Relaxed surfaces of Zr4Zn2S (Fd-3m)

Miller indices refer to the conventional cell with roughly a = 12.9 Å. A slab's termination, or an adsorbate's site, needn't be the most stable one. Unless it was free, the lattice is the bulk crystal's, which may come from another functional.

A (111) slab (4 S, 8 Zn and 16 Zr atoms, net moment 8.1 μB), relaxed in r2SCAN with the first 7 atoms held:
28
Lattice="9.1869 0 0 -4.5935 7.9561 0 0 0 20.9629" pbc="T T F"
Zn -2.297 6.63 10.299
Zr 5.038 0.256 10.438
Zr 8.743 0.256 10.438
Zr 6.89 3.465 10.438
Zn 0.583 2.988 10.775
Zn 4.011 2.988 10.775
Zn 2.297 5.957 10.775
Zn -2.297 4.99 7.582
Zn -3.717 7.45 7.582
Zn -0.877 7.45 7.582
Zr -0.218 2.526 7.996
Zr 4.812 2.526 7.996
Zr 2.297 6.882 7.996
Zn 2.297 3.978 8.667
S 6.89 1.326 8.885
Zr 2.297 1.297 9.187
Zr -0.025 5.319 9.187
Zr 4.619 5.319 9.187
Zr 2.297 0.933 12.186
Zr -0.34 5.501 12.186
Zr 4.934 5.501 12.186
Zr 2.297 3.978 12.738
Zr -0.629 2.289 13.076
Zr 5.222 2.289 13.076
Zr 2.297 7.356 13.076
S -2.297 4.167 13.186
S -4.43 7.862 13.186
S -0.163 7.862 13.186

A (111) slab (4 S, 8 Zn and 16 Zr atoms, net moment 3.8 μB), relaxed in r2SCAN with the first 15 atoms held:
28
Lattice="9.1869 0 0 -4.5935 7.9561 0 0 0 20.9629" pbc="T T F"
Zn -2.297 4.99 6.332
Zn -3.717 7.45 6.332
Zn -0.877 7.45 6.332
Zr -0.218 2.526 6.746
Zr 4.812 2.526 6.746
Zr 2.297 6.882 6.746
Zn 2.297 3.978 7.417
S 6.89 1.326 7.635
Zr 2.297 1.297 7.937
Zr -0.025 5.319 7.937
Zr 4.619 5.319 7.937
Zn -2.297 6.63 9.049
Zr 5.038 0.256 9.188
Zr 8.743 0.256 9.188
Zr 6.89 3.465 9.188
Zn 0.6 2.999 9.42
Zn 3.993 2.999 9.42
Zn 2.297 5.937 9.42
Zr 2.297 0.945 10.936
Zr -0.33 5.495 10.936
Zr 4.923 5.495 10.936
Zr 2.297 3.978 11.463
Zr -0.633 2.287 11.754
Zr 5.227 2.287 11.754
Zr 2.297 7.361 11.754
S -2.297 4.17 11.916
S -4.427 7.86 11.916
S -0.167 7.86 11.916

A (111) slab (4 S, 8 Zn and 16 Zr atoms, net moment 4.2 μB), relaxed in r2SCAN with the first 16 atoms held:
28
Lattice="9.1869 0 0 -4.5935 7.9561 0 0 0 20.9629" pbc="T T F"
S -2.297 4.167 6.527
S -4.43 7.862 6.527
S -0.163 7.862 6.527
Zr -0.629 2.289 6.637
Zr 5.222 2.289 6.637
Zr 2.297 7.356 6.637
Zr 2.297 3.978 6.975
Zr 2.297 0.933 7.527
Zr -0.34 5.501 7.527
Zr 4.934 5.501 7.527
Zn 0.583 2.988 8.938
Zn 4.011 2.988 8.938
Zn 2.297 5.957 8.938
Zr 5.038 0.256 9.275
Zr 8.743 0.256 9.275
Zr 6.89 3.465 9.275
Zn -2.297 6.63 9.347
Zr 2.297 1.293 10.54
Zr -0.029 5.321 10.54
Zr 4.622 5.321 10.54
S 6.89 1.326 10.847
Zn 2.297 3.978 11.06
Zr -0.208 2.532 11.739
Zr 4.802 2.532 11.739
Zr 2.297 6.871 11.739
Zn -2.297 4.983 12.157
Zn -3.723 7.454 12.157
Zn -0.87 7.454 12.157

A (111) slab with H added as an adsorbate (1 H, 4 S, 8 Zn and 16 Zr atoms, net moment 4.6 μB), relaxed in r2SCAN with the first 15 atoms held:
29
Lattice="9.1869 0 0 -4.5935 7.9561 0 0 0 20.9629" pbc="T T F"
Zn -2.297 4.99 6.332
Zn -3.717 7.45 6.332
Zn -0.877 7.45 6.332
Zr -0.218 2.526 6.746
Zr 4.812 2.526 6.746
Zr 2.297 6.882 6.746
Zn 2.297 3.978 7.417
S 6.89 1.326 7.635
Zr 2.297 1.297 7.937
Zr -0.025 5.319 7.937
Zr 4.619 5.319 7.937
Zn -2.297 6.63 9.049
Zr 5.038 0.256 9.188
Zr 8.743 0.256 9.188
Zr 6.89 3.465 9.188
Zn 0.57 2.981 9.428
Zn 4.024 2.981 9.427
Zn 2.297 5.972 9.427
Zr 2.296 0.966 10.94
Zr -0.313 5.483 10.939
Zr 4.909 5.486 10.94
Zr 2.299 3.98 11.404
Zr -0.676 2.262 11.779
Zr 5.269 2.263 11.778
Zr 2.297 7.41 11.779
S -2.296 4.206 11.924
S -4.396 7.843 11.921
S -0.197 7.843 11.917
H 6.889 1.327 12.753

A (111) slab with N added as an adsorbate (1 N, 4 S, 8 Zn and 16 Zr atoms, net moment 4.2 μB), relaxed in r2SCAN with the first 15 atoms held:
29
Lattice="9.1869 0 0 -4.5935 7.9561 0 0 0 20.9629" pbc="T T F"
Zn -2.297 4.99 6.332
Zn -3.717 7.45 6.332
Zn -0.877 7.45 6.332
Zr -0.218 2.526 6.746
Zr 4.812 2.526 6.746
Zr 2.297 6.882 6.746
Zn 2.297 3.978 7.417
S 6.89 1.326 7.635
Zr 2.297 1.297 7.937
Zr -0.025 5.319 7.937
Zr 4.619 5.319 7.937
Zn -2.297 6.63 9.049
Zr 5.038 0.256 9.188
Zr 8.743 0.256 9.188
Zr 6.89 3.465 9.188
Zn 0.554 2.969 9.437
Zn 4.06 2.971 9.412
Zn 2.282 5.992 9.382
Zr -0.492 5.442 10.922
Zr 4.965 5.493 10.889
Zr 2.337 0.813 11.067
Zr 2.276 4.015 11.357
Zr -0.81 2.162 11.704
Zr 2.343 7.309 11.765
S -0.075 7.741 11.879
Zr 4.975 2.266 11.985
S 6.784 4.076 11.985
S -4.402 7.81 11.974
N 2.958 2.419 12.313
